Relaxed structures from a DFT study of Sb on Si's site at the 90° Shockley partial in Si (Fd-3m)

They can include metastable forms and reference structures, such as a clean host or a free molecule. Learned potentials proposed many of the starting structures, and made any amorphous part.

The defect in the dipole's cell (SbSi575, charge +1), relaxed in r2SCAN:
576
Lattice="18.8602 -18.9094 0.0129 21.0645 18.9094 -0.0214 0 0 15.3992" pbc="T T T"
Si 19.643 -16.149 0.018
Si 21.831 -15.348 0.019
Si 15.075 -12.99 0.015
Si 21.738 -12.992 0.014
Si 17.297 -12.199 0.017
Si 23.922 -12.166 0.012
Si 10.55 -9.86 0.018
Si 17.263 -9.834 0.013
Si 23.893 -9.826 0.008
Si 19.489 -9.051 0.012
Si 19.518 -6.691 0.012
Si 26.111 -6.715 0
Si 28.324 -5.965 0.022
Si 8.26 -5.882 0.01
Si 15.07 -5.895 0.006
Si 21.746 -5.903 0.008
Si 28.327 -3.624 0.028
Si 15.167 -3.529 0.005
Si 21.849 -3.544 0.009
Si 3.682 -2.757 0.02
Si 17.441 -2.756 0.005
Si 24.084 -2.754 0
Si 17.737 -0.406 0.014
Si 1.088 0.398 0.029
Si 19.975 0.399 -0.004
Si 20.258 2.748 0.007
Si 34.019 2.719 0.015
Si 7.341 2.79 0.001
Si 13.744 2.894 0.016
Si 29.325 3.435 0.043
Si 22.507 3.545 0.007
Si 15.953 3.604 0.007
Si 36.232 3.555 0.005
Si 29.363 5.836 0.02
Si 16.016 5.939 0.009
Si 22.616 5.903 0.005
Si 31.612 6.648 0
Si 18.226 6.709 0.003
Si 24.86 6.68 0.008
Si 24.893 9.047 0.004
Si 11.643 9.059 -0.01
Si 18.249 9.055 0.004
Si 13.85 9.819 0.024
Si 20.456 9.849 -0.002
Si 27.127 9.831 0.015
Si 20.424 12.204 -0.005
Si 27.103 12.206 0.001
Si 16.025 12.932 -0.015
Si 22.632 12.995 -0.005
Si 22.539 15.354 -0.008
Si 18.112 16.134 -0.014
Si 30.568 -3.044 0.133
Si 3.352 -0.398 0.081
Si 7.631 0.427 0.071
Si 13.83 12.152 0.054
Si 13.349 0.612 0.263
Sb 31.104 -0.586 0.643
Si 11.135 0.616 1.254
Si 33.505 -0.616 1.715
Si 11.72 -3.423 1.806
Si 10.579 2.867 1.76
Si 16.329 -16.141 1.943
Si 18.53 -15.342 1.944
Si 18.425 -12.986 1.939
Si 25.024 -12.961 1.923
Si 13.901 -12.251 1.94
Si 20.633 -12.197 1.937
Si 13.894 -9.858 1.931
Si 20.597 -9.841 1.934
Si 27.186 -9.823 1.907
Si 16.134 -9.06 1.94
Si 29.405 -9.102 1.927
Si 9.431 -9.038 1.944
Si 22.805 -9.044 1.935
Si 29.399 -6.782 1.936
Si 16.166 -6.684 1.942
Si 22.83 -6.694 1.933
Si 9.436 -6.634 1.931
Si 18.413 -5.907 1.938
Si 25.046 -5.913 1.927
Si 11.687 -5.822 1.87
Si 25.129 -3.56 1.93
Si 4.835 -3.534 1.948
Si 18.516 -3.543 1.941
Si 33.766 -2.926 1.93
Si 20.767 -2.752 1.931
Si 14.057 -2.7 1.908
Si 21.042 -0.4 1.914
Si 27.561 -0.427 1.899
Si 23.313 0.391 1.866
Si 37.717 0.408 1.912
Si 23.617 2.74 1.92
Si 4.077 2.76 1.934
Si 16.966 2.755 1.937
Si 32.741 3.392 1.939
Si 19.192 3.547 1.934
Si 25.91 3.493 1.918
Si 6.228 3.607 1.905
Si 12.712 3.728 1.921
Si 32.722 5.81 1.924
Si 19.297 5.901 1.929
Si 25.987 5.87 1.923
Si 12.735 6.035 1.93
Si 14.95 6.736 1.934
Si 21.52 6.698 1.928
Si 8.343 6.764 1.862
Si 28.267 9.033 1.937
Si 14.956 9.063 1.945
Si 21.556 9.058 1.926
Si 17.154 9.844 1.928
Si 23.78 9.847 1.926
Si 17.121 12.187 1.926
Si 23.756 12.211 1.923
Si 19.312 12.987 1.921
Si 25.979 13.01 1.926
Si 19.216 15.338 1.913
Si 21.4 16.143 1.915
Si 21.088 18.502 1.925
Si 31.6 -6.034 2.027
Si 27.348 -2.791 1.967
Si 7.058 -2.706 1.956
Si 14.529 -0.373 2.009
Si 4.482 0.414 2
Si 16.746 0.401 1.961
Si 28.248 6.633 1.96
Si 31.586 -3.709 2.108
Si 6.794 -0.339 2.107
Si 30.375 2.7 2.051
Si 29.681 0.45 2.467
Si 11.234 -0.342 3.462
Si 34.299 0.363 3.734
Si 9.469 3.682 3.695
Si 26.089 -9.073 3.839
Si 12.777 -9.028 3.848
Si 12.792 -6.629 3.825
Si 10.659 -2.648 3.754
Si 24.271 -0.407 3.833
Si 36.597 -0.418 3.794
Si 1.107 0.406 3.845
Si 26.484 0.373 3.799
Si 33.996 2.723 3.84
Si 13.685 2.782 3.827
Si 22.52 3.542 3.846
Si 36.222 3.542 3.839
Si 22.627 5.905 3.848
Si 9.45 6.006 3.764
Si 24.873 6.686 3.845
Si 18.239 9.037 3.85
Si 24.91 9.062 3.845
Si 20.415 12.193 3.847
Si 27.147 12.254 3.846
Si 22.622 12.985 3.845
Si 22.522 15.341 3.84
Si 18.116 16.141 3.839
Si 19.65 -16.145 3.869
Si 21.836 -15.341 3.87
Si 15.069 -13.003 3.86
Si 21.735 -12.991 3.862
Si 17.293 -12.209 3.862
Si 23.928 -12.195 3.857
Si 10.548 -9.865 3.865
Si 23.889 -9.853 3.856
Si 17.263 -9.845 3.86
Si 19.488 -9.06 3.859
Si 19.518 -6.701 3.857
Si 26.089 -6.746 3.851
Si 28.305 -6.046 3.856
Si 15.054 -5.869 3.864
Si 21.742 -5.907 3.857
Si 8.323 -5.802 3.864
Si 28.323 -3.738 3.87
Si 21.841 -3.552 3.853
Si 34.828 -3.624 3.89
Si 15.126 -3.492 3.87
Si 8.311 -3.387 3.854
Si 3.657 -2.766 3.864
Si 24.066 -2.762 3.852
Si 17.419 -2.743 3.867
Si 3.338 -0.406 3.869
Si 17.72 -0.394 3.921
Si 13.431 0.425 3.901
Si 19.99 0.397 3.872
Si 20.27 2.748 3.855
Si 26.975 2.703 3.883
Si 7.296 2.892 3.856
Si 15.902 3.552 3.857
Si 29.351 5.845 3.924
Si 15.993 5.904 3.859
Si 31.609 6.641 3.859
Si 18.208 6.687 3.852
Si 11.643 6.769 3.852
Si 11.639 9.088 3.859
Si 13.858 9.805 3.879
Si 20.446 9.838 3.851
Si 27.149 9.862 3.855
Si 13.847 12.126 3.916
Si 16.025 12.944 3.864
Si 30.453 -2.866 4.026
Si 29.31 3.452 4.002
Si 7.705 0.602 4.123
Si 29.886 -0.625 4.591
Si 9.908 0.607 5.123
Si 27.664 -0.622 5.543
Si 10.446 2.85 5.628
Si 11.71 -3.433 5.739
Si 33.416 -0.437 5.73
Si 37.714 0.4 5.714
Si 8.357 6.746 5.714
Si 21.115 18.51 5.746
Si 16.307 -16.152 5.789
Si 18.514 -15.354 5.793
Si 18.415 -12.995 5.79
Si 25.024 -12.945 5.796
Si 13.943 -12.201 5.785
Si 20.624 -12.207 5.789
Si 20.586 -9.852 5.786
Si 13.916 -9.826 5.771
Si 27.193 -9.831 5.759
Si 22.794 -9.062 5.78
Si 29.399 -9.069 5.793
Si 9.429 -9.043 5.791
Si 16.151 -9.046 5.782
Si 16.179 -6.679 5.779
Si 22.812 -6.717 5.782
Si 29.396 -6.747 5.802
Si 9.434 -6.643 5.786
Si 31.6 -6.004 5.84
Si 18.423 -5.905 5.781
Si 25.022 -5.949 5.776
Si 11.681 -5.83 5.764
Si 4.82 -3.551 5.779
Si 25.077 -3.615 5.781
Si 18.527 -3.547 5.78
Si 27.286 -2.906 5.774
Si 20.776 -2.752 5.781
Si 33.705 -2.798 5.784
Si 7.029 -2.708 5.77
Si 14.017 -2.695 5.818
Si 21.051 -0.402 5.793
Si 4.322 0.408 5.821
Si 16.587 0.407 5.846
Si 23.285 0.406 5.779
Si 16.954 2.748 5.784
Si 4.081 2.772 5.782
Si 23.593 2.755 5.783
Si 19.188 3.539 5.777
Si 25.865 3.533 5.787
Si 32.861 3.518 5.795
Si 6.238 3.63 5.8
Si 12.659 3.581 5.754
Si 12.704 5.926 5.762
Si 19.295 5.898 5.777
Si 25.969 5.899 5.782
Si 32.786 5.89 5.779
Si 14.917 6.69 5.785
Si 21.522 6.689 5.774
Si 28.222 6.678 5.817
Si 14.94 9.028 5.8
Si 21.556 9.049 5.773
Si 28.256 9.06 5.79
Si 17.146 9.811 5.777
Si 23.78 9.835 5.772
Si 17.126 12.152 5.775
Si 23.752 12.199 5.768
Si 19.309 12.985 5.771
Si 25.972 12.995 5.769
Si 19.222 15.342 5.767
Si 21.409 16.146 5.767
Si 31.579 -3.68 5.891
Si 6.529 -0.374 5.882
Si 14.265 -0.334 5.947
Si 30.637 2.691 5.895
Si 31.238 0.384 6.19
Si 9.815 -0.373 7.308
Si 26.749 0.336 7.545
Si 10.409 -2.681 7.596
Si 24.434 -0.411 7.643
Si 34.523 0.373 7.61
Si 9.465 3.674 7.587
Si 9.442 5.997 7.64
Si 19.646 -16.148 7.718
Si 21.833 -15.347 7.719
Si 15.074 -12.992 7.715
Si 21.74 -12.99 7.713
Si 17.296 -12.2 7.717
Si 23.925 -12.162 7.712
Si 10.549 -9.859 7.718
Si 17.262 -9.835 7.713
Si 23.898 -9.821 7.708
Si 19.488 -9.052 7.711
Si 12.786 -9.049 7.698
Si 26.106 -9.041 7.685
Si 12.814 -6.664 7.675
Si 19.516 -6.692 7.712
Si 26.125 -6.702 7.7
Si 8.26 -5.881 7.71
Si 15.07 -5.895 7.706
Si 21.744 -5.903 7.708
Si 28.338 -5.936 7.721
Si 28.382 -3.591 7.73
Si 34.813 -3.637 7.683
Si 8.186 -3.508 7.698
Si 15.166 -3.529 7.705
Si 21.845 -3.545 7.709
Si 3.683 -2.757 7.719
Si 17.439 -2.756 7.705
Si 24.078 -2.755 7.702
Si 17.734 -0.407 7.715
Si 36.732 -0.412 7.663
Si 1.093 0.399 7.73
Si 19.97 0.399 7.698
Si 20.256 2.748 7.707
Si 27.018 2.696 7.669
Si 34.021 2.709 7.717
Si 7.341 2.79 7.701
Si 13.744 2.893 7.716
Si 29.326 3.44 7.746
Si 22.505 3.546 7.708
Si 15.954 3.602 7.707
Si 36.23 3.553 7.706
Si 29.36 5.838 7.722
Si 16.017 5.936 7.708
Si 22.615 5.904 7.705
Si 31.608 6.65 7.701
Si 11.646 6.736 7.681
Si 18.227 6.708 7.703
Si 24.858 6.681 7.708
Si 24.892 9.048 7.704
Si 11.644 9.058 7.689
Si 18.25 9.054 7.705
Si 13.849 9.82 7.721
Si 20.457 9.848 7.698
Si 27.125 9.836 7.715
Si 20.425 12.203 7.696
Si 27.103 12.209 7.701
Si 16.022 12.937 7.687
Si 22.633 12.994 7.695
Si 22.541 15.353 7.692
Si 18.108 16.133 7.688
Si 30.595 -2.854 7.848
Si 3.356 -0.398 7.78
Si 7.631 0.428 7.771
Si 13.829 12.154 7.752
Si 13.349 0.612 7.963
Si 31.141 -0.612 8.361
Si 11.135 0.616 8.954
Si 33.344 -0.608 9.365
Si 11.719 -3.423 9.506
Si 10.579 2.866 9.459
Si 16.332 -16.144 9.64
Si 18.531 -15.342 9.643
Si 18.426 -12.986 9.638
Si 25.025 -12.96 9.622
Si 13.899 -12.251 9.638
Si 20.633 -12.197 9.636
Si 13.894 -9.859 9.63
Si 20.597 -9.841 9.633
Si 27.186 -9.823 9.606
Si 16.133 -9.06 9.639
Si 29.404 -9.102 9.624
Si 9.431 -9.037 9.643
Si 22.805 -9.043 9.634
Si 29.4 -6.783 9.629
Si 16.166 -6.685 9.641
Si 22.831 -6.694 9.632
Si 9.436 -6.633 9.63
Si 18.412 -5.907 9.638
Si 25.046 -5.913 9.624
Si 11.687 -5.821 9.569
Si 25.133 -3.561 9.626
Si 4.836 -3.534 9.649
Si 18.514 -3.544 9.641
Si 33.751 -2.898 9.625
Si 20.764 -2.752 9.631
Si 14.056 -2.7 9.609
Si 21.04 -0.4 9.616
Si 27.592 -0.431 9.579
Si 23.31 0.392 9.568
Si 37.724 0.406 9.607
Si 23.616 2.741 9.62
Si 4.078 2.761 9.634
Si 16.966 2.755 9.637
Si 32.734 3.39 9.63
Si 19.192 3.546 9.635
Si 25.908 3.494 9.616
Si 6.229 3.607 9.605
Si 12.712 3.728 9.621
Si 32.722 5.806 9.621
Si 19.297 5.901 9.63
Si 25.986 5.872 9.622
Si 12.735 6.035 9.629
Si 14.951 6.734 9.632
Si 21.52 6.698 9.629
Si 8.342 6.765 9.561
Si 28.265 9.037 9.637
Si 14.956 9.06 9.64
Si 21.556 9.057 9.627
Si 17.154 9.844 9.628
Si 23.78 9.847 9.626
Si 17.121 12.187 9.624
Si 23.757 12.211 9.623
Si 19.312 12.986 9.621
Si 25.979 13.01 9.627
Si 19.216 15.336 9.612
Si 21.401 16.142 9.614
Si 21.092 18.502 9.623
Si 31.593 -6.021 9.713
Si 27.348 -2.789 9.653
Si 7.059 -2.706 9.656
Si 14.528 -0.373 9.71
Si 4.485 0.415 9.7
Si 16.745 0.401 9.663
Si 30.382 2.653 9.726
Si 28.246 6.64 9.657
Si 31.58 -3.697 9.772
Si 6.796 -0.339 9.806
Si 29.788 0.347 9.987
Si 11.234 -0.342 11.162
Si 34.285 0.346 11.36
Si 9.469 3.681 11.394
Si 26.087 -9.075 11.538
Si 12.778 -9.028 11.546
Si 26.088 -6.748 11.548
Si 12.793 -6.628 11.525
Si 28.303 -6.051 11.549
Si 24.069 -2.76 11.546
Si 10.659 -2.648 11.454
Si 24.29 -0.405 11.526
Si 36.588 -0.418 11.476
Si 1.111 0.406 11.543
Si 26.508 0.372 11.478
Si 33.996 2.711 11.523
Si 13.685 2.782 11.527
Si 22.521 3.542 11.546
Si 36.219 3.538 11.534
Si 22.628 5.905 11.548
Si 9.45 6.005 11.463
Si 24.874 6.686 11.544
Si 18.239 9.037 11.549
Si 24.91 9.062 11.546
Si 20.416 12.193 11.546
Si 27.147 12.254 11.547
Si 22.622 12.985 11.546
Si 22.522 15.341 11.539
Si 18.114 16.143 11.535
Si 19.651 -16.145 11.568
Si 21.836 -15.341 11.57
Si 15.069 -13.005 11.557
Si 21.735 -12.992 11.562
Si 17.292 -12.21 11.561
Si 23.927 -12.196 11.557
Si 10.549 -9.865 11.563
Si 23.888 -9.853 11.555
Si 17.263 -9.846 11.559
Si 19.488 -9.06 11.558
Si 19.519 -6.7 11.557
Si 15.054 -5.868 11.564
Si 21.743 -5.906 11.555
Si 8.323 -5.802 11.564
Si 28.322 -3.745 11.554
Si 21.843 -3.551 11.551
Si 34.823 -3.616 11.572
Si 15.126 -3.492 11.57
Si 8.311 -3.388 11.554
Si 3.658 -2.766 11.564
Si 17.42 -2.742 11.567
Si 3.341 -0.406 11.569
Si 17.721 -0.393 11.623
Si 13.43 0.425 11.601
Si 19.991 0.397 11.574
Si 20.27 2.748 11.556
Si 26.98 2.702 11.577
Si 7.296 2.892 11.556
Si 15.901 3.553 11.557
Si 29.354 5.839 11.61
Si 15.993 5.904 11.558
Si 31.609 6.641 11.553
Si 18.208 6.687 11.552
Si 11.643 6.768 11.551
Si 11.638 9.087 11.556
Si 13.858 9.804 11.572
Si 20.446 9.837 11.551
Si 27.149 9.863 11.555
Si 13.847 12.124 11.596
Si 16.022 12.95 11.559
Si 30.458 -2.887 11.698
Si 29.311 3.445 11.661
Si 7.705 0.602 11.823
Si 29.882 -0.64 12.168
Si 9.908 0.607 12.824
Si 27.692 -0.617 13.223
Si 10.446 2.85 13.327
Si 11.71 -3.433 13.439
Si 33.456 -0.433 13.389
Si 37.712 0.4 13.396
Si 8.357 6.744 13.413
Si 21.114 18.51 13.44
Si 16.304 -16.152 13.485
Si 18.512 -15.354 13.492
Si 18.415 -12.996 13.489
Si 25.023 -12.946 13.495
Si 13.948 -12.198 13.482
Si 20.624 -12.207 13.488
Si 20.586 -9.852 13.486
Si 13.918 -9.824 13.47
Si 27.192 -9.834 13.458
Si 22.794 -9.062 13.479
Si 29.398 -9.074 13.492
Si 9.43 -9.045 13.49
Si 16.153 -9.044 13.481
Si 29.393 -6.752 13.496
Si 16.181 -6.678 13.478
Si 22.813 -6.716 13.481
Si 9.434 -6.644 13.486
Si 31.605 -6.03 13.529
Si 18.425 -5.904 13.481
Si 25.024 -5.948 13.473
Si 11.681 -5.83 13.463
Si 31.591 -3.71 13.549
Si 4.82 -3.551 13.48
Si 25.08 -3.612 13.475
Si 18.53 -3.546 13.48
Si 27.289 -2.901 13.455
Si 20.78 -2.751 13.479
Si 33.708 -2.802 13.477
Si 7.029 -2.709 13.471
Si 14.017 -2.695 13.518
Si 21.061 -0.402 13.491
Si 4.321 0.408 13.521
Si 16.587 0.407 13.546
Si 23.299 0.405 13.473
Si 16.954 2.749 13.484
Si 4.081 2.772 13.482
Si 23.596 2.754 13.481
Si 19.188 3.539 13.477
Si 25.869 3.532 13.48
Si 32.872 3.526 13.481
Si 6.237 3.629 13.5
Si 12.658 3.582 13.454
Si 12.703 5.927 13.461
Si 19.295 5.898 13.477
Si 25.971 5.897 13.48
Si 32.791 5.897 13.474
Si 14.916 6.692 13.484
Si 21.522 6.689 13.474
Si 28.226 6.669 13.509
Si 14.938 9.031 13.497
Si 21.556 9.049 13.473
Si 28.258 9.054 13.488
Si 17.146 9.812 13.475
Si 23.781 9.834 13.472
Si 17.125 12.153 13.468
Si 23.752 12.199 13.468
Si 19.308 12.986 13.47
Si 25.972 12.994 13.47
Si 19.221 15.343 13.462
Si 21.408 16.146 13.465
Si 6.529 -0.374 13.583
Si 14.265 -0.334 13.647
Si 30.634 2.736 13.562
Si 31.274 0.442 13.66
Si 9.815 -0.374 15.009
Si 26.769 0.337 15.237
Si 10.409 -2.681 15.296
Si 24.445 -0.412 15.34
Si 34.543 0.389 15.286
Si 9.465 3.674 15.287
Si 9.442 5.996 15.34
Si 26.101 -9.051 15.384
Si 12.786 -9.049 15.398
Si 12.814 -6.664 15.375
Si 34.818 -3.642 15.375
Si 8.186 -3.509 15.398
Si 36.746 -0.409 15.353
Si 27.018 2.697 15.366
Si 11.646 6.737 15.382
